Relaxed surfaces of ZnSc5Sn4Pd9 (I-4)

Miller indices refer to the conventional cell with roughly a = 10.2 Å, c = 6.4 Å. A slab's termination, or an adsorbate's site, needn't be the most stable one. Unless it was free, the lattice is the bulk crystal's, which may come from another functional.

A (120) slab (45 Pd, 25 Sc, 20 Sn and 5 Zn atoms), relaxed in r2SCAN:
95
Lattice="6.4874 0 0 0 22.8047 0 0 0 24.2562" pbc="T T F"
Sn 0.028 4.389 7.39
Sn 0.014 9.137 7.442
Sn 0.029 22.746 7.435
Sc 3.256 4.468 7.488
Sn 0.013 13.668 7.548
Sc 3.251 22.657 7.489
Pd 1.571 6.774 7.56
Sc 3.266 18.176 7.585
Zn 6.487 18.194 7.629
Pd 1.687 2.181 7.674
Pd 4.838 2.155 7.672
Sc 3.219 9.14 7.681
Sc 3.203 13.707 7.711
Pd 5.013 20.404 7.702
Pd 1.577 11.405 7.786
Pd 4.927 11.393 7.814
Pd 1.495 15.969 7.805
Pd 5.046 15.996 7.821
Pd 1.474 20.405 7.772
Sc 6.4 6.753 9.586
Zn 3.241 2.236 9.725
Pd 1.711 4.426 9.7
Sn 3.262 6.817 9.684
Pd 1.737 0.034 9.802
Pd 4.777 0.022 9.787
Sc 0.014 2.227 9.785
Pd 4.763 4.439 9.76
Pd 1.544 18.213 9.763
Pd 4.942 18.182 9.789
Sn 3.264 20.468 9.818
Pd 1.489 9.108 9.909
Pd 4.914 9.135 9.873
Pd 4.831 13.652 9.887
Sn 3.245 15.927 9.897
Sn 3.206 11.403 9.978
Sc 0.051 11.476 9.99
Sc 6.423 20.55 9.98
Sc 0.065 15.843 10.054
Pd 4.72 2.303 11.905
Pd 1.522 6.92 11.896
Pd 1.761 2.229 11.958
Sn 6.482 4.553 12.011
Pd 4.965 6.98 11.998
Sn 0 0.023 12.088
Sc 3.187 4.623 12.097
Sc 3.22 9.122 12.128
Zn 6.481 9.122 12.128
Sc 3.322 18.324 12.105
Pd 1.657 20.524 12.128
Sc 3.187 13.621 12.159
Sn 6.482 13.691 12.245
Sn 0 18.22 12.168
Sc 3.322 22.725 12.151
Pd 4.965 11.264 12.258
Pd 1.761 16.015 12.298
Pd 1.522 11.324 12.36
Pd 4.72 15.941 12.351
Sc 0.065 2.4 14.203
Sc 0.051 6.768 14.266
Sn 3.206 6.84 14.278
Pd 1.489 9.136 14.347
Sc 6.423 20.499 14.276
Sn 3.245 2.317 14.359
Pd 4.831 4.592 14.369
Pd 4.914 9.109 14.383
Sn 3.264 20.581 14.438
Pd 1.544 0.031 14.493
Pd 4.942 0.061 14.467
Pd 4.763 13.805 14.496
Sc 0.014 16.017 14.472
Zn 3.241 16.008 14.531
Pd 1.737 18.21 14.454
Pd 4.777 18.222 14.469
Sn 3.262 11.427 14.573
Pd 1.711 13.818 14.556
Sc 6.4 11.491 14.67
Pd 5.046 2.248 16.435
Pd 4.927 6.85 16.442
Pd 1.495 2.275 16.451
Sc 3.203 4.537 16.545
Pd 1.577 6.839 16.47
Pd 1.474 20.643 16.484
Zn 6.487 0.05 16.627
Sc 3.219 9.103 16.575
Pd 1.687 16.062 16.582
Pd 4.838 16.088 16.585
Pd 5.013 20.644 16.554
Sc 3.266 0.068 16.671
Sn 0.013 4.576 16.708
Pd 1.571 11.47 16.696
Sn 0.014 9.107 16.815
Sc 3.256 13.776 16.768
Sn 0.029 18.302 16.821
Sc 3.251 18.392 16.767
Sn 0.028 13.855 16.866

A (312) slab (45 Pd, 25 Sc, 20 Sn and 5 Zn atoms), relaxed in r2SCAN with the first 19 atoms held:
95
Lattice="7.9074 0 0 2.585 18.6558 0 0 0 24.3369" pbc="T T F"
Pd 7.939 2.805 12.024
Pd 2.606 4.597 12.078
Sc 2.563 12.945 12.148
Pd 5.284 0.911 12.198
Sn 5.276 3.732 12.205
Sc 7.907 5.575 12.198
Sn 2.616 7.439 12.216
Sc 5.198 9.402 12.177
Sn 7.888 11.164 12.176
Pd 5.251 12.233 12.229
Zn 5.246 14.903 12.198
Pd 2.72 15.768 12.18
Sc 7.984 16.783 12.153
Pd 5.31 17.539 12.208
Sn 2.619 18.621 12.194
Sc 2.655 1.826 12.313
Pd 5.342 6.63 12.305
Pd 7.822 8.358 12.304
Pd 7.717 13.983 12.254
Sn 2.641 7.412 7.499
Sn 5.297 14.854 7.491
Sn 10.488 18.652 7.544
Sc 2.611 1.863 7.582
Sn 5.232 3.677 7.555
Sc 7.928 5.599 7.647
Sc 2.694 13.016 7.611
Pd 5.321 0.89 7.717
Sc 5.245 9.238 7.66
Zn 7.94 11.152 7.682
Pd 2.68 15.879 7.722
Sc 7.914 16.732 7.745
Pd 5.188 17.659 7.73
Pd 7.88 2.789 7.756
Pd 2.601 4.617 7.806
Pd 2.534 10.207 7.804
Pd 5.365 12.045 7.753
Pd 7.876 13.801 7.753
Pd 8.036 8.517 7.867
Sc 4.051 5.587 9.835
Pd 6.626 10.253 9.791
Pd 9.228 12.095 9.798
Pd 1.362 1.013 9.886
Sc 6.579 1.756 9.895
Pd 3.804 2.775 9.88
Zn 1.317 3.686 9.858
Pd 6.695 4.561 9.868
Pd 1.381 6.356 9.882
Sn 6.607 7.388 9.878
Pd 3.986 8.373 9.901
Sn 3.953 11.186 9.928
Sc 6.581 13.045 9.932
Sn 9.202 14.917 9.895
Sc 3.857 16.848 9.913
Sn 6.561 18.635 9.901
Pd 3.997 14.059 9.968
Pd 6.526 15.844 9.972
Sc 1.355 9.285 10.09
Pd 3.966 13.993 14.343
Sc 6.505 1.975 14.435
Sc 3.908 5.487 14.413
Sc 1.384 9.33 14.397
Pd 6.541 15.841 14.377
Sc 3.907 16.788 14.445
Sn 3.931 0.029 14.504
Sn 1.306 3.732 14.486
Pd 6.593 4.791 14.536
Zn 6.576 7.47 14.548
Pd 4.052 8.329 14.5
Sn 3.955 11.152 14.458
Pd 9.236 12.125 14.54
Sn 9.181 14.918 14.512
Pd 1.242 0.953 14.591
Pd 1.165 6.531 14.565
Pd 6.612 10.145 14.55
Sc 6.606 13.062 14.631
Pd 9.222 17.844 14.615
Pd 5.371 0.961 16.629
Pd 7.838 2.69 16.641
Pd 5.192 6.482 16.566
Pd 7.959 8.413 16.556
Pd 2.602 10.248 16.649
Pd 2.6 16.027 16.608
Sc 2.691 1.915 16.708
Pd 2.691 4.694 16.655
Pd 5.187 12.085 16.673
Sc 2.604 13.132 16.709
Sc 7.748 16.743 16.661
Pd 5.061 17.738 16.658
Zn 7.898 0.042 16.759
Sc 7.873 5.597 16.82
Sc 5.289 9.269 16.795
Sn 5.176 14.922 16.832
Sn 5.281 3.726 16.895
Sn 2.623 7.477 16.884
Sn 7.874 11.153 16.904

A (110) slab (36 Pd, 20 Sc, 16 Sn and 4 Zn atoms), relaxed in r2SCAN:
76
Lattice="6.4874 0 0 0 14.4229 0 0 0 29.3229" pbc="T T F"
Pd 1.537 10.646 7.666
Sn 6.476 8.487 8.15
Sn 3.226 1.283 8.185
Sc 3.231 8.623 8.242
Sc 0.052 1.391 8.263
Pd 1.71 6.525 9.109
Pd 4.79 6.483 9.093
Pd 1.503 13.674 9.07
Pd 4.963 13.751 9.13
Sc 3.246 4.189 9.465
Sn 0.016 4.337 9.491
Sn 3.271 11.569 9.518
Sc 6.435 11.388 9.574
Pd 4.971 2.065 10.319
Pd 1.533 2.114 10.427
Pd 1.733 9.231 10.414
Pd 4.749 9.303 10.404
Zn 3.254 7.172 11.089
Sc 6.48 7.182 11.084
Zn 0.029 14.406 11.09
Sc 3.221 14.405 11.077
Pd 1.742 5.071 11.687
Pd 4.767 5.055 11.69
Pd 1.543 12.267 11.71
Pd 4.97 12.347 11.794
Sn 3.275 2.86 12.506
Sc 6.424 2.971 12.543
Sn 0.014 10.07 12.52
Sc 3.19 10.179 12.564
Pd 4.749 7.943 13.149
Pd 1.504 0.746 13.16
Pd 4.968 0.67 13.162
Pd 1.734 7.858 13.202
Sn 6.483 5.762 13.894
Sn 3.219 12.986 13.914
Sc 3.314 5.707 13.991
Sc 0.069 12.928 14.003
Pd 1.626 3.595 14.642
Pd 4.869 10.828 14.681
Sc 3.313 1.495 15.32
Sc 0.07 8.716 15.332
Sn 6.463 1.437 15.409
Sn 3.239 8.661 15.429
Pd 4.978 6.565 16.121
Pd 1.506 6.48 16.174
Pd 4.747 13.677 16.163
Pd 1.724 13.753 16.161
Sc 6.434 4.244 16.759
Sn 3.258 4.353 16.803
Sc 3.18 11.452 16.78
Sn 0.031 11.563 16.817
Pd 1.726 2.076 17.529
Pd 4.787 2.156 17.613
Pd 1.523 9.368 17.633
Pd 4.986 9.352 17.636
Zn 3.273 0.016 18.233
Sc 6.465 0.018 18.246
Sc 3.237 7.241 18.239
Zn 0.011 7.251 18.234
Pd 1.505 5.12 18.919
Pd 4.977 5.192 18.909
Pd 4.777 12.309 18.896
Pd 1.727 12.358 19.004
Sc 3.191 3.035 19.749
Sn 0.027 2.854 19.805
Sn 3.26 10.086 19.832
Sc 0.002 10.234 19.858
Pd 1.72 0.672 20.193
Pd 1.546 7.94 20.23
Pd 4.953 7.898 20.214
Pd 4.746 0.749 20.253
Sc 6.475 5.8 21.081
Sc 3.295 13.032 21.06
Sn 6.469 13.14 21.138
Sn 3.233 5.936 21.173
Pd 4.781 3.777 21.657

A (101) slab (18 Pd, 10 Sc, 8 Sn and 2 Zn atoms), relaxed in r2SCAN with the first 14 atoms held:
38
Lattice="7.9074 0 0 1.3306 7.7946 0 0 0 25.3313" pbc="T T F"
Sn 1.296 3.781 10.77
Pd 7.902 1.295 10.903
Sc 7.907 6.672 11.304
Pd 6.513 4.308 11.716
Sn 5.266 1.755 11.869
Pd 5.301 7.03 12.223
Sc 3.839 4.618 12.408
Sn 2.631 7.553 12.924
Pd 1.195 5.123 13.288
Sc 7.956 2.592 13.419
Pd 6.545 0.039 13.825
Zn 6.577 5.549 14.041
Pd 5.331 3.2 14.278
Sc 3.922 0.758 14.55
Sn 3.951 2.031 7.506
Sc 2.725 4.832 8.044
Pd 3.911 7.551 8.115
Pd 1.386 2.37 8.479
Zn 0.075 0.013 8.626
Pd 8.079 5.408 8.928
Sc 6.587 2.917 8.967
Pd 5.464 0.43 9.283
Sn 5.391 5.794 9.523
Pd 4.012 3.413 9.977
Sc 2.724 0.925 10.396
Pd 2.661 6.249 10.382
Pd 4.073 6.018 14.83
Sn 2.637 3.541 15.034
Pd 1.312 1.073 15.407
Sc 1.297 6.469 15.821
Pd 7.862 4.068 15.906
Sn 6.564 1.561 16.337
Pd 6.485 6.938 16.272
Sc 5.321 4.455 16.783
Pd 3.884 1.947 16.97
Pd 2.722 4.752 17.381
Sn 3.965 7.259 17.427
Sc 1.286 2.44 17.662

A (211) slab (27 Pd, 15 Sc, 12 Sn and 3 Zn atoms), relaxed in r2SCAN with the first 19 atoms held:
57
Lattice="7.9074 0 0 3.9156 11.4352 0 0 0 25.7401" pbc="T T F"
Sc 5.198 8.293 11.181
Pd 7.822 7.296 11.514
Sn 2.616 6.378 11.612
Pd 5.342 5.602 11.861
Pd 2.606 3.565 12.045
Sc 7.907 4.548 11.967
Sn 5.276 2.743 12.342
Pd 7.939 1.799 12.351
Sc 2.655 0.897 12.829
Pd 9.2 11.413 12.9
Sn 3.95 10.486 13.085
Pd 6.64 9.428 13.315
Sc 9.314 8.677 13.412
Pd 4.051 7.688 13.642
Zn 6.577 6.844 13.832
Pd 9.047 5.953 14.071
Sc 3.894 4.916 14.175
Pd 6.582 4.234 14.397
Sn 1.311 3.176 14.559
Sc 7.911 3.528 7.668
Sn 5.204 1.76 7.782
Pd 2.558 2.623 7.931
Pd 7.862 0.902 8.224
Sc 6.527 11.412 8.209
Sn 3.901 9.573 8.517
Pd 9.224 10.481 8.523
Pd 6.523 8.671 8.867
Sc 9.244 7.719 9.113
Sn 6.646 5.886 9.295
Pd 3.989 6.917 9.266
Pd 9.328 4.908 9.478
Sc 4.048 4.1 9.651
Pd 6.618 3.021 9.933
Zn 1.311 2.247 10.103
Pd 3.851 1.319 10.325
Sc 6.567 0.302 10.499
Pd 5.282 11.063 10.625
Sn 7.882 10.012 10.839
Sc 6.517 1.45 14.866
Pd 1.251 0.485 15.208
Sn 7.852 11.007 15.323
Sc 5.245 9.123 15.634
Pd 10.527 10.164 15.594
Pd 7.915 8.171 15.747
Pd 5.286 6.357 16.163
Sn 2.636 7.275 16.187
Pd 2.681 4.524 16.509
Sc 7.883 5.479 16.593
Pd 7.832 2.587 16.887
Sn 5.268 3.642 16.887
Sc 2.675 1.864 17.13
Pd 5.357 0.898 17.209
Zn 7.903 0.031 17.506
Pd 6.445 10.537 17.595
Sc 9.097 9.541 17.842
Pd 4.015 8.919 17.864
Sn 6.543 7.839 18.236

A (130) slab (36 Pd, 20 Sc, 16 Sn and 4 Zn atoms), relaxed in r2SCAN with the first 26 atoms held:
76
Lattice="6.4874 0 0 3.2437 16.1253 0 0 0 27.5535" pbc="T T F"
Sc 3.177 4.455 11.569
Sn 6.505 4.516 11.659
Pd 4.75 6.69 12.073
Pd 1.72 6.774 12.056
Sc 3.311 9.105 12.229
Sn 6.47 9.015 12.29
Pd 8.109 11.288 12.611
Sn 6.47 13.56 12.933
Sc 3.311 13.471 12.994
Pd 4.75 15.885 13.15
Pd 8.207 15.802 13.167
Sn 3.262 1.934 13.564
Sc 6.42 1.995 13.653
Pd 4.768 4.282 13.9
Pd 1.738 4.299 13.984
Zn 3.244 6.45 14.224
Sc 6.487 6.45 14.224
Pd 1.738 8.601 14.464
Pd 4.768 8.618 14.548
Sc 6.42 10.905 14.794
Sn 3.262 10.966 14.884
Pd 7.993 13.14 15.298
Pd 4.963 13.224 15.281
Sn 3.226 15.465 15.515
Sc 6.554 15.555 15.454
Pd 1.622 1.613 15.836
Pd 5.05 7.678 7.713
Pd 7.921 7.728 7.673
Sc 3.224 9.714 7.85
Zn 6.456 9.825 7.828
Pd 4.972 11.943 8.242
Pd 7.947 11.929 8.317
Sn 6.5 14.274 8.345
Sc 3.241 14.193 8.391
Pd 1.578 0.271 8.909
Pd 4.938 0.301 8.915
Sn 3.258 2.508 8.954
Sc 6.521 2.587 9.055
Pd 4.848 4.753 9.488
Sn 3.214 6.994 9.587
Sc 6.503 7.032 9.814
Pd 4.907 9.383 9.996
Pd 8.019 9.444 10.001
Sn 3.244 11.64 10.346
Sc 6.394 11.688 10.495
Pd 4.765 13.968 10.688
Pd 8.207 13.972 10.696
Sc 3.249 0.008 11.002
Zn 6.482 0.025 10.982
Pd 4.947 2.185 11.228
Pd 1.525 2.18 11.318
Sn 6.456 3.842 16.145
Sc 3.301 3.772 16.192
Pd 1.683 6.097 16.444
Pd 4.735 6.156 16.387
Sn 6.501 8.353 16.821
Sc 3.155 8.429 16.914
Pd 7.997 10.693 17.109
Pd 4.964 10.696 17.188
Sc 3.253 12.878 17.415
Zn 6.491 12.893 17.414
Pd 4.962 15.069 17.752
Pd 8.058 15.081 17.751
Sc 6.464 1.188 18.117
Sn 3.253 1.299 18.196
Pd 4.897 3.526 18.337
Pd 1.601 3.575 18.315
Sc 6.478 5.833 18.629
Sn 3.279 5.758 18.831
Pd 4.812 8.095 18.948
Sc 6.513 10.271 19.379
Sn 3.272 10.411 19.47
Pd 4.991 12.592 19.46
Pd 8.029 12.615 19.473
Sc 6.503 14.861 19.941
Sn 3.276 14.702 20.06
